Relaxed structures: Fm-3m Yb(100) on Fm-3m BaO(100)

1 cell of Yb(100) on 1 of BaO(100), with [01-1] along [011]; the film is strained by +3.1% and +3.1% in the plane and −5.9% along its normal. The learned potential PET-MAD placed the film on the substrate, for up to three pairs of terminations. DFT then relaxed up to 6 Å on each side of the interface, with the rest of the substrate held and the rest of the film rigid, and the same atoms of each slab alone.

The interface (Ba7O7Yb5), relaxed in r2SCAN+rVV10:
19
Lattice="3.9007 0 0 0 3.9007 0 0 0 43.2" pbc="T T F"
Ba 3.9 3.9 6.658
O 1.946 1.942 6.796
O 3.893 0.004 9.33
Ba 1.953 1.954 9.388
Ba 0 0 12.168
O 1.95 1.95 12.168
O 0 0 14.926
Ba 1.95 1.95 14.926
Ba 0 0 17.684
O 1.95 1.95 17.684
Ba 1.952 1.95 20.399
O 0.001 3.9 20.497
Ba 0.003 0 23.157
O 1.954 1.951 23.415
Yb 1.954 1.95 25.638
Yb 0.005 0 27.989
Yb 1.955 1.95 30.352
Yb 0.004 3.896 33.078
Yb 1.958 1.941 35.782

The strained slab of Fm-3m Yb(100) alone (Yb5), relaxed in r2SCAN+rVV10:
5
Lattice="3.9007 0 0 0 3.9007 0 0 0 24" pbc="T T F"
Yb 1.965 1.954 7.296
Yb 0.014 0.004 9.668
Yb 1.965 1.955 12.029
Yb 0.013 0 14.754
Yb 1.967 1.946 17.458
